Relaxed structures from a DFT study of Ta on Al's site in Al7BN8 (Cm)

They can include metastable forms and reference structures, such as a clean host or a free molecule. Learned potentials proposed many of the starting structures, and made any amorphous part.

A periodic cell (Al41B6N48Ta, charge -3, atomic moments summing to 0.7 μB), relaxed in r2SCAN:
96
Lattice="9.7657 0 0.0055 4.8829 -9.1373 0.0027 -0.0177 0 -10.5579" pbc="T T T"
Al 4.858 -3.036 -10.551
Al 9.771 -6.1 -10.549
N 12.884 -6.128 -10.494
Al 9.864 -3.065 -10.518
N 7.988 -3.036 -10.516
N 5.593 -7.633 -9.799
Al 7.461 -7.639 -9.738
Al 2.488 -1.493 -9.699
Al 12.305 -7.675 -9.583
N 10.39 -7.609 -9.637
Al 2.471 -4.627 -9.593
N 10.354 -4.605 -9.602
N 5.467 -4.541 -9.614
Al 7.353 -4.525 -9.609
N 5.504 -1.546 -9.639
Al 7.392 -1.516 -9.619
N 10.366 -1.511 -9.646
Ta 4.835 -7.777 -7.961
N 7.932 -7.723 -7.877
Al 4.983 -1.504 -7.856
Al 9.703 -1.495 -7.876
N 3.072 -1.397 -7.872
Al 9.889 -7.602 -7.841
N 2.993 -4.605 -7.753
Al 4.898 -4.562 -7.832
N 7.872 -4.496 -7.769
Al 9.783 -4.527 -7.827
N 12.593 -7.229 -7.677
N 7.824 -1.834 -7.748
Al 12.356 -9.136 -7.089
B 2.539 -0.033 -7.061
N 10.47 -9.132 -6.996
N 5.486 -6.071 -6.958
Al 7.361 -6.148 -6.957
N 10.506 -6.012 -6.959
N 5.655 -3.067 -6.989
B 7.297 -3.102 -6.987
Al 2.467 -2.955 -6.959
N 10.384 -3.002 -6.996
N 0.937 -0.099 -6.996
B 12.153 -5.981 -6.934
N 7.905 -9.134 -5.604
N 7.857 -3.087 -5.375
Al 9.758 -9.133 -5.257
N 12.921 -9.133 -5.285
N 12.729 -6.024 -5.332
Al 9.763 -3.031 -5.263
Al 4.865 -6.086 -5.228
N 7.976 -6.145 -5.213
Al 9.846 -6.076 -5.221
N 3.102 -2.98 -5.216
Al 4.973 -3.041 -5.242
Al 0.155 -0.021 -5.238
N 5.515 -7.601 -4.359
N 10.394 -7.615 -4.366
Al 12.264 -7.632 -4.381
N 5.515 -1.513 -4.369
Al 7.384 -1.502 -4.394
Al 7.451 -7.747 -4.269
N 5.478 -4.58 -4.333
Al 7.361 -4.628 -4.339
Al 2.475 -4.484 -4.319
N 10.356 -4.529 -4.327
N 10.405 -1.55 -4.342
Al 2.573 -1.389 -4.264
Al 9.747 -7.663 -2.603
Al 4.992 -7.628 -2.576
Al 9.815 -4.603 -2.551
Al 4.928 -4.527 -2.562
Al 4.857 -1.48 -2.607
Al 9.872 -1.535 -2.571
N 7.943 -1.41 -2.562
N 12.827 -7.752 -2.547
N 7.906 -4.628 -2.502
N 3.023 -4.515 -2.484
N 7.871 -7.269 -2.407
N 2.983 -1.881 -2.404
Al 2.574 -0.01 -1.909
N 5.726 -0.006 -1.757
B 7.347 -0.021 -1.764
Al 12.26 -6.157 -1.686
N 10.418 -6.133 -1.716
N 5.681 -6.037 -1.736
B 7.351 -6.011 -1.701
B 2.455 -3.127 -1.677
N 10.558 -3.099 -1.697
N 5.525 -3.007 -1.713
Al 7.368 -2.998 -1.7
N 0.687 -0.016 -1.736
N 7.844 -0.03 -0.258
N 7.892 -6.023 -0.089
N 2.979 -3.107 -0.066
N 3.17 -0.018 -0.07
Al 5.008 -6.059 -0.011
Al 5.042 -0.011 -0.008
Al 9.728 -0.02 -0.025

A periodic cell (Al41B6N48Ta, charge -1, atomic moments summing to 0.7 μB), relaxed in r2SCAN:
96
Lattice="9.7657 0 0.0055 4.8829 -9.1373 0.0027 -0.0177 0 -10.5579" pbc="T T T"
Al 9.781 -6.094 -10.541
N 12.905 -6.116 -10.508
N 8.01 -3.05 -10.528
Al 4.867 -3.043 -10.541
Al 9.887 -3.049 -10.512
N 3.156 -0.019 -10.531
Al 5.035 -0.012 -10.54
Al 9.676 -0.017 -10.524
N 5.609 -7.634 -9.767
Al 7.473 -7.642 -9.654
Al 12.3 -7.653 -9.591
N 10.385 -7.6 -9.632
Al 2.483 -4.612 -9.619
N 10.367 -4.597 -9.613
N 5.481 -4.549 -9.624
Al 7.367 -4.542 -9.633
N 5.498 -1.556 -9.633
Al 2.489 -1.489 -9.617
Al 7.385 -1.543 -9.622
N 10.375 -1.506 -9.618
Ta 4.847 -7.786 -7.936
Al 9.697 -1.482 -7.855
N 7.945 -7.742 -7.784
Al 9.907 -7.596 -7.83
N 2.999 -4.608 -7.779
Al 4.905 -4.568 -7.842
N 7.88 -4.5 -7.793
Al 9.791 -4.521 -7.837
N 7.817 -1.837 -7.754
Al 4.998 -1.512 -7.845
N 3.085 -1.381 -7.779
N 12.604 -7.24 -7.693
Al 7.489 -0.008 -7.092
N 10.48 -9.132 -6.997
N 5.487 -6.069 -6.95
Al 7.359 -6.118 -6.965
N 10.518 -6.009 -6.964
B 12.149 -5.99 -6.955
N 5.66 -3.075 -6.99
B 7.287 -3.101 -7.004
Al 2.462 -2.988 -6.97
N 10.381 -2.999 -6.99
B 2.537 -0.032 -6.964
N 0.968 -0.093 -6.931
N 7.847 -3.078 -5.372
N 3.038 -0.001 -5.367
Al 9.812 -9.134 -5.281
N 12.909 -9.135 -5.274
N 12.722 -6.04 -5.334
Al 9.743 -3.041 -5.267
Al 4.848 -6.078 -5.233
N 7.987 -6.097 -5.231
Al 9.862 -6.071 -5.226
N 3.109 -3.034 -5.236
Al 4.985 -3.05 -5.246
Al 0.13 -0.022 -5.223
Al 7.383 -7.595 -4.35
N 10.38 -7.625 -4.354
Al 12.259 -7.635 -4.383
N 5.499 -1.504 -4.357
Al 7.377 -1.502 -4.396
N 5.498 -7.596 -4.347
N 5.482 -4.584 -4.329
Al 7.361 -4.604 -4.344
Al 2.473 -4.515 -4.328
N 10.359 -4.528 -4.325
N 10.386 -1.557 -4.326
Al 2.502 -1.545 -4.346
Al 4.953 -7.64 -2.566
Al 9.841 -7.607 -2.577
Al 4.949 -4.55 -2.563
Al 9.836 -4.58 -2.552
Al 4.952 -1.538 -2.581
Al 9.833 -1.522 -2.559
N 7.917 -1.423 -2.555
N 12.805 -7.738 -2.543
N 7.923 -7.495 -2.505
N 7.921 -4.705 -2.503
N 3.035 -4.438 -2.488
N 3.038 -1.653 -2.504
N 5.689 -0.006 -1.763
N 5.713 -6.086 -1.747
B 7.354 -6.089 -1.717
N 10.437 -6.097 -1.706
Al 12.278 -6.113 -1.684
B 2.458 -3.054 -1.694
N 10.589 -3.051 -1.71
N 5.543 -3.043 -1.702
Al 7.386 -3.045 -1.696
N 0.649 -0.014 -1.698
Al 2.492 -0.009 -1.68
B 7.326 -0.024 -1.75
N 7.814 -0.032 -0.245
N 7.901 -6.081 -0.124
N 2.986 -3.052 -0.101
Al 5.031 -6.073 -0.006

A periodic cell (Al41B6N48Ta, charge +1, atomic moments summing to 0.6 μB), relaxed in r2SCAN:
96
Lattice="9.7657 0 0.0055 4.8829 -9.1373 0.0027 -0.0177 0 -10.5579" pbc="T T T"
N 3.135 -0.015 -10.551
Al 5.009 -0.011 -10.552
N 12.893 -6.088 -10.543
Al 9.891 -3.051 -10.534
N 8.015 -3.047 -10.538
N 5.53 -7.644 -9.766
Al 7.454 -7.639 -9.699
Al 12.208 -7.573 -9.69
Al 2.48 -4.594 -9.651
Al 7.369 -4.536 -9.652
Al 7.356 -1.569 -9.652
N 10.338 -7.585 -9.642
N 10.368 -4.595 -9.634
N 5.483 -4.549 -9.634
Al 2.494 -1.491 -9.639
N 5.485 -1.55 -9.64
N 10.372 -1.494 -9.624
Ta 5.009 -7.735 -7.905
Al 9.826 -7.613 -7.853
Al 9.823 -4.551 -7.859
Al 4.928 -4.54 -7.859
Al 9.778 -1.557 -7.856
Al 4.978 -1.506 -7.857
N 7.865 -7.731 -7.814
N 12.733 -7.394 -7.804
N 3.023 -4.672 -7.804
N 7.904 -4.448 -7.808
N 7.878 -1.697 -7.798
N 3.068 -1.399 -7.79
N 10.443 -9.12 -7.003
Al 7.403 -6.066 -6.971
N 10.562 -6.073 -7.013
B 12.187 -6.029 -7.001
Al 2.488 -3.035 -6.977
N 5.698 -3.045 -7.011
B 7.322 -3.047 -7.002
N 10.413 -3.046 -6.996
Al 7.414 -0.001 -7.011
N 5.52 -6.055 -6.945
N 0.936 -0.125 -6.926
B 2.534 -0.082 -6.948
N 12.734 -6.077 -5.393
N 7.863 -3.05 -5.403
N 3.023 -0.012 -5.389
N 12.915 -9.136 -5.268
N 8.018 -6.091 -5.253
Al 9.761 -3.053 -5.276
N 3.136 -3.047 -5.257
Al 5.01 -3.042 -5.257
Al 4.915 -0.001 -5.277
Al 4.853 -6.072 -5.221
Al 9.897 -6.087 -5.249
Al 0.129 -0.032 -5.197
N 5.504 -7.594 -4.367
Al 7.392 -7.586 -4.37
N 10.385 -7.636 -4.358
Al 12.258 -7.643 -4.374
Al 7.38 -4.596 -4.365
Al 2.485 -4.527 -4.364
N 10.375 -4.542 -4.351
Al 2.513 -1.566 -4.357
N 5.509 -1.5 -4.36
Al 7.384 -1.498 -4.374
N 5.5 -4.581 -4.35
N 10.395 -1.571 -4.339
Al 4.96 -7.628 -2.585
Al 9.843 -7.603 -2.583
Al 9.841 -4.579 -2.576
Al 4.956 -4.54 -2.584
Al 4.966 -1.533 -2.583
Al 9.844 -1.532 -2.576
N 12.81 -7.742 -2.53
N 7.926 -7.49 -2.526
N 7.925 -4.699 -2.525
N 3.042 -4.437 -2.523
N 3.049 -1.654 -2.521
N 7.928 -1.399 -2.526
N 5.712 -6.083 -1.766
N 10.597 -9.135 -1.745
B 7.348 -6.084 -1.744
N 10.433 -6.092 -1.721
Al 12.27 -6.089 -1.719
B 2.462 -3.046 -1.721
N 5.551 -3.041 -1.711
Al 7.39 -3.049 -1.706
N 10.598 -3.05 -1.727
N 0.666 -0.01 -1.74
Al 2.509 -0.008 -1.716
B 7.336 -0.004 -1.74
N 7.873 -6.08 -0.138
N 2.986 -3.045 -0.117
N 7.854 -0.003 -0.128
Al 9.771 -6.075 -0.013
Al 5.013 -6.046 -0.04
Al 4.882 -3.041 -0.001
Al 9.739 -0.058 -0.049

A periodic cell (Al41B6N48Ta, charge +2), relaxed in r2SCAN:
96
Lattice="9.7657 0 0.0055 4.8829 -9.1373 0.0027 -0.0177 0 -10.5579" pbc="T T T"
Al 5.003 -6.094 -10.541
N 12.892 -6.078 -10.539
N 8.008 -3.064 -10.54
Al 9.885 -3.048 -10.539
N 3.149 -0.004 -10.532
N 5.459 -7.652 -9.636
Al 7.329 -7.617 -9.619
N 10.4 -7.525 -9.596
Al 12.329 -7.541 -9.602
Al 2.482 -4.601 -9.634
N 5.487 -4.558 -9.629
N 10.372 -4.584 -9.628
Al 7.364 -4.542 -9.63
N 5.518 -1.617 -9.599
Al 7.446 -1.602 -9.604
Al 2.444 -1.526 -9.622
N 10.34 -1.49 -9.633
N 7.916 -7.738 -7.809
Al 4.956 -7.608 -7.835
Al 9.819 -7.603 -7.79
N 12.805 -7.489 -7.779
N 3.033 -4.703 -7.798
Al 4.947 -4.596 -7.85
Al 9.83 -4.547 -7.848
N 7.916 -4.44 -7.794
N 7.922 -1.654 -7.781
Al 4.936 -1.54 -7.792
Al 9.838 -1.534 -7.833
N 3.032 -1.404 -7.812
N 5.542 -6.098 -6.988
Al 7.377 -6.082 -6.973
N 10.589 -6.078 -7.008
B 12.219 -6.079 -6.98
Al 2.494 -3.061 -6.976
N 5.706 -3.065 -7.011
B 7.336 -3.063 -6.982
N 10.425 -3.045 -6.986
N 0.826 -0.003 -7.012
B 2.442 -0.002 -6.991
N 5.538 -0.003 -7.01
Al 7.381 -0.002 -6.977
N 12.744 -6.087 -5.396
N 7.861 -3.056 -5.398
N 2.979 -0.002 -5.416
Al 4.877 -6.092 -5.274
N 8.021 -6.096 -5.254
Al 9.896 -6.077 -5.256
Al 5.013 -3.066 -5.259
N 3.138 -3.047 -5.257
Al 9.759 -3.05 -5.272
Al 0.123 -0.003 -5.257
Al 4.876 -0.002 -5.286
N 8.015 -0.003 -5.258
N 5.491 -7.593 -4.358
Al 7.365 -7.585 -4.386
N 10.385 -7.638 -4.382
Al 12.267 -7.646 -4.379
N 5.498 -4.6 -4.351
Al 7.378 -4.608 -4.364
Al 2.495 -4.534 -4.367
Al 2.482 -1.558 -4.389
N 5.502 -1.504 -4.386
Al 7.383 -1.496 -4.381
N 10.374 -1.549 -4.355
N 10.381 -4.542 -4.349
Al 4.923 -1.592 -2.651
Al 4.969 -7.624 -2.584
Al 9.806 -7.551 -2.646
Al 4.959 -4.564 -2.583
Al 9.841 -4.578 -2.581
Al 9.852 -1.517 -2.581
N 12.812 -7.758 -2.518
N 7.911 -7.493 -2.524
N 7.922 -4.702 -2.511
N 3.039 -4.44 -2.514
N 3.027 -1.649 -2.527
N 7.93 -1.383 -2.52
N 5.717 -0.004 -1.854
B 7.405 -0.004 -1.805
N 5.708 -6.091 -1.734
B 7.327 -6.082 -1.727
N 10.425 -6.106 -1.71
Al 12.27 -6.095 -1.704
B 2.445 -3.06 -1.73
N 10.591 -3.051 -1.731
N 5.543 -3.036 -1.713
Al 7.387 -3.047 -1.706
N 0.652 -0.002 -1.699
Al 2.48 -0.002 -1.749
N 7.861 -6.105 -0.112
N 2.978 -3.037 -0.115
N 7.779 -0.002 -0.108
Al 9.746 -6.027 -0.013
Al 4.862 -3.115 -0.015
Ta 5.116 -0.001 -0.002
Al 9.732 -0.002 0.005

A periodic cell (Al41B6N48Ta), relaxed in r2SCAN:
96
Lattice="9.7657 0 0.0055 4.8829 -9.1373 0.0027 -0.0177 0 -10.5579" pbc="T T T"
Al 4.997 -6.122 -10.534
N 12.888 -6.123 -10.517
N 8.005 -3.016 -10.518
Al 9.88 -3.015 -10.531
N 3.192 -0.001 -10.483
Ta 5.379 -0.001 -10.437
N 5.476 -7.664 -9.633
Al 7.378 -7.649 -9.629
N 10.349 -7.375 -9.566
Al 2.47 -4.623 -9.64
N 5.478 -4.59 -9.635
Al 7.353 -4.516 -9.636
N 10.362 -4.546 -9.633
N 5.469 -1.762 -9.569
Al 2.494 -1.489 -9.631
N 10.356 -1.472 -9.629
Al 12.269 -7.605 -9.543
Al 7.388 -1.533 -9.547
Al 4.948 -4.586 -7.855
Al 9.833 -4.552 -7.853
N 7.906 -7.734 -7.78
Al 4.965 -7.597 -7.84
Al 9.814 -7.584 -7.798
N 3.034 -4.686 -7.798
N 7.919 -4.454 -7.795
Al 4.933 -1.553 -7.801
Al 9.846 -1.54 -7.836
N 3.026 -1.407 -7.784
N 12.823 -7.43 -7.734
N 7.938 -1.708 -7.738
Al 7.36 0 -7.055
N 5.546 -6.085 -6.983
Al 7.379 -6.084 -6.968
N 10.591 -6.064 -6.984
B 12.237 -6.073 -6.973
Al 2.496 -3.055 -6.97
N 5.708 -3.072 -6.987
B 7.354 -3.066 -6.974
N 10.428 -3.05 -6.981
N 0.825 0.001 -7.014
B 2.45 -0.001 -6.99
N 5.513 0.001 -7.008
N 12.755 -6.07 -5.387
N 7.872 -3.069 -5.39
N 2.987 -0.001 -5.397
Al 4.886 -6.091 -5.271
Al 9.768 -3.046 -5.268
Al 0.118 0 -5.269
Al 4.884 0 -5.277
N 8.008 0 -5.299
N 8.021 -6.09 -5.242
Al 9.895 -6.072 -5.244
Al 5.012 -3.065 -5.246
N 3.139 -3.048 -5.244
N 5.511 -7.595 -4.371
Al 7.385 -7.59 -4.365
N 10.386 -7.63 -4.376
Al 12.27 -7.64 -4.405
Al 2.501 -4.535 -4.351
Al 2.502 -1.549 -4.368
N 5.503 -1.507 -4.378
Al 7.387 -1.498 -4.407
N 10.393 -1.542 -4.368
N 5.504 -4.602 -4.343
Al 7.383 -4.605 -4.348
N 10.387 -4.535 -4.341
N 12.847 -7.73 -2.58
Al 4.99 -7.625 -2.597
Al 9.836 -7.587 -2.607
Al 4.963 -4.564 -2.577
Al 9.845 -4.573 -2.574
Al 4.953 -1.55 -2.609
Al 9.874 -1.512 -2.594
N 7.965 -1.41 -2.582
N 7.931 -7.493 -2.514
N 7.928 -4.69 -2.503
N 3.046 -4.449 -2.505
N 3.047 -1.646 -2.517
N 5.795 0.001 -1.885
B 7.42 -0.001 -1.874
N 5.709 -6.093 -1.735
B 7.335 -6.077 -1.706
N 10.434 -6.093 -1.715
Al 12.282 -6.117 -1.693
B 2.453 -3.062 -1.708
N 5.551 -3.043 -1.717
Al 7.398 -3.022 -1.695
N 10.592 -3.042 -1.732
N 0.687 0.001 -1.713
Al 2.545 -0.001 -1.668
N 7.784 0 -0.283
N 7.843 -6.075 -0.12
N 2.961 -3.064 -0.123
Al 9.725 -5.996 -0.021
Al 4.843 -3.14 -0.024
Al 9.739 0.001 -0.017

A periodic cell (Al41B6N48Ta, atomic moments summing to 1.3 μB), relaxed in r2SCAN:
96
Lattice="9.7657 0 0.0055 4.8829 -9.1373 0.0027 -0.0177 0 -10.5579" pbc="T T T"
Al 5.009 -6.108 -10.535
N 12.902 -6.085 -10.534
N 8.018 -3.054 -10.536
Al 9.891 -3.03 -10.532
N 3.096 -0.001 -10.473
Al 9.726 0 -10.545
N 5.469 -7.646 -9.625
Al 7.363 -7.65 -9.624
Al 12.271 -7.533 -9.589
Al 2.477 -4.601 -9.645
N 5.487 -4.575 -9.637
N 10.37 -4.561 -9.635
Al 7.36 -4.538 -9.642
N 5.503 -1.715 -9.55
Al 7.389 -1.604 -9.592
Al 2.481 -1.49 -9.627
N 10.351 -1.491 -9.622
N 10.385 -7.419 -9.545
Al 4.95 -4.583 -7.861
Al 9.834 -4.553 -7.858
N 7.905 -7.737 -7.774
Al 4.958 -7.602 -7.842
Al 9.813 -7.596 -7.811
N 12.812 -7.483 -7.766
N 3.032 -4.695 -7.799
N 7.917 -4.445 -7.797
N 7.927 -1.656 -7.769
Al 4.93 -1.542 -7.814
Al 9.84 -1.534 -7.839
N 3.023 -1.402 -7.776
N 5.538 -6.087 -6.985
Al 7.374 -6.085 -6.971
N 10.591 -6.068 -6.989
B 12.216 -6.078 -6.976
Al 2.492 -3.053 -6.974
N 5.709 -3.067 -6.992
B 7.334 -3.061 -6.979
N 10.421 -3.049 -6.982
N 0.82 0.001 -7.008
B 2.448 -0.001 -6.989
N 5.534 0 -7.007
Al 7.377 -0.001 -6.983
N 12.753 -6.082 -5.389
N 7.871 -3.057 -5.391
N 2.989 -0.001 -5.394
Al 4.885 -6.091 -5.271
Al 9.894 -6.071 -5.25
N 3.137 -3.052 -5.251
Al 5.011 -3.067 -5.254
Al 9.768 -3.045 -5.268
Al 0.129 0 -5.257
Al 4.886 -0.001 -5.281
N 8.016 -0.001 -5.256
N 8.02 -6.086 -5.248
N 5.511 -7.591 -4.365
Al 7.385 -7.586 -4.369
N 10.384 -7.623 -4.383
Al 12.267 -7.638 -4.378
Al 7.383 -4.603 -4.353
Al 2.501 -4.536 -4.356
Al 2.502 -1.552 -4.372
N 5.502 -1.515 -4.385
Al 7.385 -1.501 -4.38
N 10.393 -1.545 -4.362
N 5.503 -4.6 -4.343
N 10.387 -4.536 -4.341
Al 5.003 -7.625 -2.585
Al 9.823 -7.584 -2.615
Al 4.968 -4.557 -2.571
Al 9.849 -4.579 -2.569
Al 4.94 -1.554 -2.618
Al 9.885 -1.514 -2.582
N 12.862 -7.731 -2.547
N 7.92 -7.493 -2.521
N 7.933 -4.692 -2.511
N 3.051 -4.448 -2.514
N 3.036 -1.646 -2.525
N 7.979 -1.408 -2.549
N 5.851 0 -1.986
B 7.413 -0.001 -1.883
N 5.719 -6.088 -1.733
B 7.339 -6.087 -1.708
N 10.436 -6.103 -1.708
Al 12.283 -6.104 -1.699
B 2.458 -3.054 -1.71
N 5.554 -3.033 -1.709
Al 7.4 -3.036 -1.702
N 10.601 -3.048 -1.731
N 0.672 0 -1.701
Al 2.533 -0.001 -1.654
N 7.854 -6.088 -0.119
N 2.971 -3.052 -0.123
N 7.793 0 -0.112
Ta 10.194 -9.134 -0.043
Al 9.739 -6.041 0.003
Al 4.855 -3.095 0.002

A periodic cell (Al41B6N48Ta, charge -2), relaxed in r2SCAN:
96
Lattice="9.7657 0 0.0055 4.8829 -9.1373 0.0027 -0.0177 0 -10.5579" pbc="T T T"
Ta 10.353 -9.134 -10.476
N 12.906 -6.168 -10.501
Al 5.018 -6.122 -10.525
N 8.023 -2.97 -10.503
Al 9.9 -3.016 -10.522
N 3.214 -0.002 -10.489
Al 9.651 0 -10.414
N 5.565 -7.614 -9.64
Al 7.424 -7.647 -9.626
N 10.375 -7.393 -9.566
Al 2.484 -4.651 -9.635
N 5.489 -4.58 -9.634
N 10.372 -4.558 -9.632
Al 7.367 -4.489 -9.631
N 5.491 -1.744 -9.569
Al 2.541 -1.494 -9.627
N 10.447 -1.523 -9.637
Al 12.363 -7.738 -9.473
Al 7.473 -1.401 -9.478
Al 4.874 -7.686 -7.894
Al 4.933 -4.619 -7.853
Al 9.817 -4.519 -7.85
Al 9.755 -1.451 -7.891
N 7.951 -7.744 -7.771
Al 9.859 -7.577 -7.798
N 3.022 -4.63 -7.795
N 7.908 -4.508 -7.791
Al 4.978 -1.561 -7.801
N 3.069 -1.394 -7.771
N 12.754 -7.283 -7.663
N 7.867 -1.854 -7.669
Al 7.439 0 -7.183
N 5.52 -6.14 -6.998
Al 7.358 -6.128 -6.975
N 10.561 -6.016 -6.972
B 12.213 -6.019 -6.957
N 5.68 -3.121 -6.973
B 7.328 -3.119 -6.96
Al 2.473 -3.011 -6.978
N 10.402 -2.996 -6.996
N 0.879 0 -6.99
B 2.473 -0.003 -6.991
N 5.558 0.001 -7.017
N 12.746 -6.033 -5.359
N 7.864 -3.105 -5.362
N 3.011 -0.001 -5.376
Al 4.875 -6.107 -5.28
Al 9.87 -6.056 -5.25
Al 4.987 -3.082 -5.252
Al 9.758 -3.03 -5.278
Al 0.124 0.001 -5.277
Al 4.906 0 -5.301
N 8.016 0 -5.343
N 7.996 -6.097 -5.232
N 3.114 -3.041 -5.236
Al 7.385 -1.504 -4.452
N 5.506 -7.602 -4.351
Al 7.377 -7.598 -4.356
N 10.38 -7.614 -4.402
Al 12.267 -7.633 -4.45
Al 2.494 -1.54 -4.359
N 5.498 -1.522 -4.405
N 5.489 -4.613 -4.337
Al 7.369 -4.611 -4.332
Al 2.486 -4.526 -4.334
N 10.371 -4.524 -4.335
N 10.388 -1.534 -4.348
N 12.831 -7.716 -2.631
Al 4.973 -7.64 -2.571
Al 9.818 -7.586 -2.632
Al 4.958 -4.566 -2.568
Al 9.841 -4.57 -2.566
Al 4.935 -1.551 -2.635
Al 9.857 -1.497 -2.567
N 7.95 -1.423 -2.632
N 7.917 -7.494 -2.508
N 7.924 -4.685 -2.49
N 3.041 -4.453 -2.493
N 3.033 -1.644 -2.513
N 5.747 0.001 -1.985
B 7.362 -0.001 -1.942
N 5.712 -6.088 -1.733
B 7.342 -6.069 -1.692
N 10.436 -6.102 -1.722
Al 12.287 -6.143 -1.681
B 2.458 -3.074 -1.694
N 5.552 -3.034 -1.724
Al 7.404 -2.996 -1.683
N 10.595 -3.048 -1.73
N 0.644 0.001 -1.644
Al 2.513 -0.001 -1.635
N 12.563 -9.136 -0.429
N 7.873 -6.053 -0.128
N 2.991 -3.089 -0.131
Al 9.752 -6.014 -0.011
Al 4.868 -3.123 -0.013

A periodic cell (Al41B6N48Ta, charge -2, atomic moments summing to 1.2 μB), relaxed in r2SCAN:
96
Lattice="9.7657 0 0.0055 4.8829 -9.1373 0.0027 -0.0177 0 -10.5579" pbc="T T T"
N 12.895 -6.152 -10.505
Al 5.003 -6.122 -10.524
Al 9.731 -6.039 -10.547
Al 4.848 -3.099 -10.549
N 8.011 -2.986 -10.507
Al 9.885 -3.016 -10.522
N 3.173 -0.001 -10.491
Ta 5.443 0 -10.549
Al 9.663 0 -10.493
Al 7.403 -7.653 -9.626
N 5.52 -7.636 -9.634
Al 2.48 -4.638 -9.636
N 5.486 -4.584 -9.637
N 10.37 -4.553 -9.634
Al 7.362 -4.5 -9.632
Al 2.519 -1.487 -9.628
N 10.4 -1.502 -9.63
Al 12.312 -7.701 -9.498
N 10.381 -7.396 -9.532
N 5.499 -1.741 -9.536
Al 7.429 -1.436 -9.501
Al 4.891 -7.644 -7.869
Al 4.937 -4.601 -7.856
Al 9.822 -4.537 -7.854
Al 9.772 -1.494 -7.866
N 7.925 -7.75 -7.764
Al 9.84 -7.584 -7.8
N 3.026 -4.633 -7.796
N 7.912 -4.505 -7.793
Al 4.959 -1.554 -7.803
N 3.044 -1.389 -7.767
N 12.773 -7.292 -7.668
N 7.888 -1.845 -7.672
Al 7.424 0.001 -7.18
N 5.527 -6.115 -6.99
Al 7.362 -6.119 -6.972
N 10.568 -6.028 -6.969
B 12.223 -6.027 -6.958
N 5.687 -3.11 -6.97
B 7.339 -3.111 -6.96
Al 2.479 -3.019 -6.975
N 10.41 -3.021 -6.987
N 0.848 -0.001 -7
B 2.458 -0.002 -6.994
N 5.549 0 -7.012
N 12.75 -6.034 -5.357
N 7.867 -3.104 -5.36
N 3.005 -0.001 -5.38
Al 4.877 -6.098 -5.274
Al 9.759 -3.04 -5.272
Al 0.115 0 -5.277
Al 4.906 0 -5.296
N 8.009 0 -5.343
N 8.002 -6.094 -5.233
Al 9.876 -6.056 -5.247
Al 4.993 -3.081 -5.249
N 3.119 -3.044 -5.236
N 5.511 -7.6 -4.364
Al 7.382 -7.597 -4.36
N 10.38 -7.613 -4.398
Al 12.266 -7.634 -4.447
Al 2.498 -1.541 -4.363
N 5.497 -1.524 -4.4
Al 7.384 -1.503 -4.449
N 10.393 -1.538 -4.361
N 5.492 -4.609 -4.327
Al 7.372 -4.612 -4.328
Al 2.49 -4.526 -4.33
N 10.375 -4.527 -4.325
N 12.849 -7.709 -2.633
Al 4.986 -7.632 -2.585
Al 9.826 -7.584 -2.625
Al 4.96 -4.561 -2.556
Al 9.843 -4.576 -2.553
Al 4.942 -1.553 -2.627
Al 9.869 -1.505 -2.582
N 7.967 -1.429 -2.634
N 7.923 -7.494 -2.515
N 7.926 -4.689 -2.487
N 3.044 -4.45 -2.49
N 3.039 -1.644 -2.518
N 10.678 -9.136 -2.002
B 7.413 -0.001 -1.937
N 5.713 -6.091 -1.729
B 7.342 -6.074 -1.69
N 10.438 -6.105 -1.709
Al 12.288 -6.14 -1.682
B 2.46 -3.066 -1.693
N 5.554 -3.031 -1.711
Al 7.404 -2.999 -1.684
N 10.596 -3.045 -1.726
N 0.663 0 -1.683
Al 2.522 -0.001 -1.641
N 7.777 0 -0.422
N 7.864 -6.067 -0.122
N 2.981 -3.072 -0.126
